Relaxed structures: Fm-3m Ni(100) on P4/mmm MnGa(001)

5 cells of Ni(100) on 4 of MnGa(001), with [031] along [100]; the film is strained by +0.9% and +0.9% in the plane and −0.9% along its normal. The learned potential PET-MAD placed the film on the substrate, for up to three pairs of terminations. DFT then relaxed up to 6 Å on each side of the interface, with the rest of the substrate held and the rest of the film rigid, and the same atoms of each slab alone.

The interface (Ga16Mn16Ni35), relaxed in r2SCAN+rVV10:
67
Lattice="5.5319 0 0 0 5.5319 0 0 0 38.4" pbc="T T F"
Ga 1.383 1.383 6.693
Ga 4.149 1.383 6.693
Ga 1.383 4.149 6.693
Ga 4.149 4.149 6.693
Mn 0 0 8.514
Mn 2.766 0 8.514
Mn 0 2.766 8.514
Mn 2.766 2.766 8.514
Ga 1.383 1.383 10.335
Ga 4.149 1.383 10.335
Ga 1.383 4.149 10.335
Ga 4.149 4.149 10.335
Mn 0 0 12.156
Mn 2.766 0 12.156
Mn 0 2.766 12.156
Mn 2.766 2.766 12.156
Ga 1.383 1.383 13.976
Ga 4.149 1.383 13.976
Ga 1.383 4.149 13.976
Ga 4.149 4.149 13.976
Mn 2.783 0.013 15.775
Mn 2.752 2.785 15.776
Mn 5.512 2.753 15.776
Mn 0.011 5.513 15.775
Ga 4.146 1.38 17.516
Ga 1.381 4.152 17.516
Ga 1.378 1.384 17.63
Ga 4.146 4.146 17.695
Mn 3.074 0.404 19.622
Mn 5.198 2.354 19.628
Mn 2.347 3.085 19.624
Mn 0.395 5.208 19.624
Ni 1.368 1.381 21.359
Ni 4.658 0.296 21.512
Ni 3.607 2.464 21.512
Ni 0.282 3.622 21.513
Ni 2.449 4.673 21.511
Ni 3.003 0.834 23.199
Ni 5.26 1.927 23.2
Ni 1.912 3.019 23.199
Ni 4.131 4.146 23.192
Ni 0.819 5.275 23.2
Ni 4.682 0.274 24.902
Ni 1.365 1.381 24.925
Ni 3.578 2.487 24.901
Ni 0.258 3.595 24.901
Ni 2.471 4.698 24.902
Ni 3.024 0.827 26.62
Ni 5.236 1.934 26.62
Ni 1.917 3.04 26.62
Ni 4.13 4.146 26.62
Ni 0.811 5.253 26.62
Ni 4.683 0.274 28.338
Ni 1.364 1.381 28.338
Ni 3.577 2.487 28.338
Ni 0.258 3.593 28.338
Ni 2.47 4.7 28.338
Ni 3.024 0.827 30.056
Ni 5.236 1.934 30.056
Ni 1.917 3.04 30.056
Ni 4.13 4.146 30.056
Ni 0.811 5.253 30.056
Ni 4.683 0.274 31.774
Ni 1.364 1.381 31.774
Ni 3.577 2.487 31.774
Ni 0.258 3.593 31.774
Ni 2.47 4.7 31.774

The strained slab of Fm-3m Ni(100) alone (Ni35), relaxed in r2SCAN+rVV10:
35
Lattice="5.5319 0 0 0 5.5319 0 0 0 24" pbc="T T F"
Ni 4.667 0.272 6.898
Ni 1.348 1.379 6.898
Ni 3.56 2.485 6.898
Ni 0.241 3.591 6.898
Ni 2.454 4.698 6.898
Ni 3.007 0.826 8.549
Ni 5.22 1.932 8.549
Ni 1.901 3.038 8.549
Ni 4.114 4.145 8.549
Ni 0.794 5.251 8.549
Ni 4.667 0.272 10.284
Ni 1.348 1.379 10.283
Ni 3.56 2.485 10.283
Ni 0.241 3.591 10.284
Ni 2.454 4.698 10.284
Ni 3.007 0.826 12
Ni 5.22 1.932 12
Ni 1.901 3.038 12
Ni 4.114 4.145 12
Ni 0.794 5.251 12
Ni 4.667 0.272 13.718
Ni 1.348 1.379 13.718
Ni 3.56 2.485 13.718
Ni 0.241 3.591 13.718
Ni 2.454 4.698 13.718
Ni 3.007 0.826 15.436
Ni 5.22 1.932 15.436
Ni 1.901 3.038 15.436
Ni 4.114 4.145 15.436
Ni 0.794 5.251 15.436
Ni 4.667 0.272 17.154
Ni 1.348 1.379 17.154
Ni 3.56 2.485 17.154
Ni 0.241 3.591 17.154
Ni 2.454 4.698 17.154
